Relaxed structures: Pm-3m CsBr(110) on Fm-3m MgO(100)

2 cells of CsBr(110) on 6 of MgO(100), with [1-10] along [011]; the film is strained by +3.9% and −2.0% in the plane and −0.2% along its normal. The learned potential PET-MAD placed the film on the substrate, for up to three pairs of terminations. DFT then relaxed up to 6 Å on each side of the interface, with the rest of the substrate held and the rest of the film rigid, and the same atoms of each slab alone.

The interface (12 Br, 12 Cs, 54 Mg and 54 O atoms), relaxed in r2SCAN+rVV10:
132
Lattice="5.9181 0 0 0 8.8772 0 0 0 48" pbc="T T F"
Mg 2.956 0 6.53
Mg 5.915 0 6.53
O 1.477 1.479 6.514
O 4.436 1.479 6.514
Mg 2.956 2.959 6.53
Mg 5.915 2.959 6.53
O 1.477 4.438 6.514
O 4.436 4.438 6.514
Mg 2.956 5.918 6.53
Mg 5.915 5.918 6.53
O 1.477 7.397 6.514
O 4.436 7.397 6.514
O 2.956 -0.001 8.637
O 5.915 -0.001 8.637
Mg 1.477 1.479 8.618
Mg 4.436 1.479 8.618
O 2.956 2.958 8.637
O 5.915 2.958 8.637
Mg 1.477 4.439 8.618
Mg 4.436 4.439 8.618
O 2.956 5.918 8.637
O 5.915 5.918 8.637
Mg 1.477 7.397 8.618
Mg 4.436 7.397 8.618
Mg 2.957 0 10.713
Mg 5.916 0 10.713
O 1.478 1.479 10.73
O 4.437 1.479 10.73
Mg 2.957 2.959 10.713
Mg 5.916 2.959 10.713
O 1.478 4.438 10.73
O 4.437 4.438 10.73
Mg 2.957 5.918 10.713
Mg 5.916 5.918 10.713
O 1.478 7.397 10.73
O 4.437 7.397 10.73
O 0 0 12.813
O 2.959 0 12.813
Mg 1.48 1.48 12.813
Mg 4.439 1.48 12.813
O 0 2.959 12.813
O 2.959 2.959 12.813
Mg 1.48 4.439 12.813
Mg 4.439 4.439 12.813
O 0 5.918 12.813
O 2.959 5.918 12.813
Mg 1.48 7.398 12.813
Mg 4.439 7.398 12.813
Mg 0 0 14.905
Mg 2.959 0 14.905
O 1.48 1.48 14.905
O 4.439 1.48 14.905
Mg 0 2.959 14.905
Mg 2.959 2.959 14.905
O 1.48 4.439 14.905
O 4.439 4.439 14.905
Mg 0 5.918 14.905
Mg 2.959 5.918 14.905
O 1.48 7.398 14.905
O 4.439 7.398 14.905
O 0 0 16.998
O 2.959 0 16.998
Mg 1.48 1.48 16.998
Mg 4.439 1.48 16.998
O 0 2.959 16.998
O 2.959 2.959 16.998
Mg 1.48 4.439 16.998
Mg 4.439 4.439 16.998
O 0 5.918 16.998
O 2.959 5.918 16.998
Mg 1.48 7.398 16.998
Mg 4.439 7.398 16.998
Mg 0 0.004 19.097
Mg 2.959 0.005 19.099
O 1.477 1.48 19.105
O 4.441 1.48 19.105
Mg 0 2.955 19.097
Mg 2.959 2.954 19.099
O 1.477 4.435 19.099
O 4.441 4.435 19.099
Mg 0 5.918 19.092
Mg 2.959 5.918 19.092
O 1.477 7.401 19.098
O 4.441 7.401 19.099
O 0 0.004 21.223
O 2.959 0.005 21.193
Mg 1.462 1.48 21.222
Mg 4.456 1.48 21.222
O 0 2.955 21.224
O 2.959 2.954 21.194
Mg 1.466 4.431 21.194
Mg 4.453 4.431 21.194
O 0 5.918 21.195
O 2.959 5.918 21.16
Mg 1.466 7.405 21.193
Mg 4.452 7.405 21.193
Mg 2.959 2.976 23.232
Mg 2.959 5.919 23.168
Mg 2.959 8.86 23.23
O 1.499 4.454 23.314
O 4.419 4.454 23.312
Mg 0 5.918 23.296
O 1.499 7.382 23.311
O 4.419 7.382 23.309
O 1.5 1.479 23.377
O 4.418 1.479 23.376
Mg 0 2.975 23.411
Mg 0 8.86 23.407
Br 5.907 3.619 26.432
Br 5.907 8.166 26.435
Cs 2.947 1.455 26.475
Cs 2.945 5.891 26.453
Cs 5.906 1.452 29.407
Br 2.947 3.685 29.426
Cs 5.906 5.892 29.393
Br 2.947 8.097 29.426
Cs 2.946 1.452 32.403
Br 5.905 3.672 32.403
Cs 2.946 5.891 32.403
Br 5.905 8.11 32.403
Cs 5.905 1.452 35.417
Br 2.946 3.672 35.417
Cs 5.905 5.891 35.417
Br 2.946 8.11 35.417
Cs 2.958 1.461 38.442
Br 5.9 3.668 38.445
Cs 2.958 5.899 38.442
Br 5.9 8.106 38.445
Cs 5.904 1.451 41.446
Cs 5.904 5.889 41.446
Br 2.943 3.668 41.461
Br 2.943 8.106 41.461

The strained slab of Pm-3m CsBr(110) alone (12 Br and 12 Cs atoms), relaxed in r2SCAN+rVV10:
24
Lattice="5.9181 0 0 0 8.8772 0 0 0 28.8" pbc="T T F"
Br 5.894 3.677 6.838
Br 5.892 8.112 6.839
Cs 2.939 1.466 6.864
Cs 2.935 5.898 6.85
Cs 5.903 1.439 9.871
Br 2.943 3.664 9.864
Cs 5.906 5.877 9.863
Br 2.943 8.106 9.863
Cs 2.946 1.445 12.905
Br 5.905 3.664 12.905
Cs 2.946 5.884 12.905
Br 5.905 8.103 12.905
Cs 5.905 1.445 15.919
Br 2.946 3.664 15.919
Cs 5.905 5.884 15.919
Br 2.946 8.103 15.919
Cs 2.958 1.453 18.943
Br 5.9 3.66 18.946
Cs 2.958 5.892 18.943
Br 5.9 8.099 18.946
Cs 5.904 1.444 21.947
Cs 5.904 5.882 21.947
Br 2.943 3.66 21.962
Br 2.943 8.099 21.962
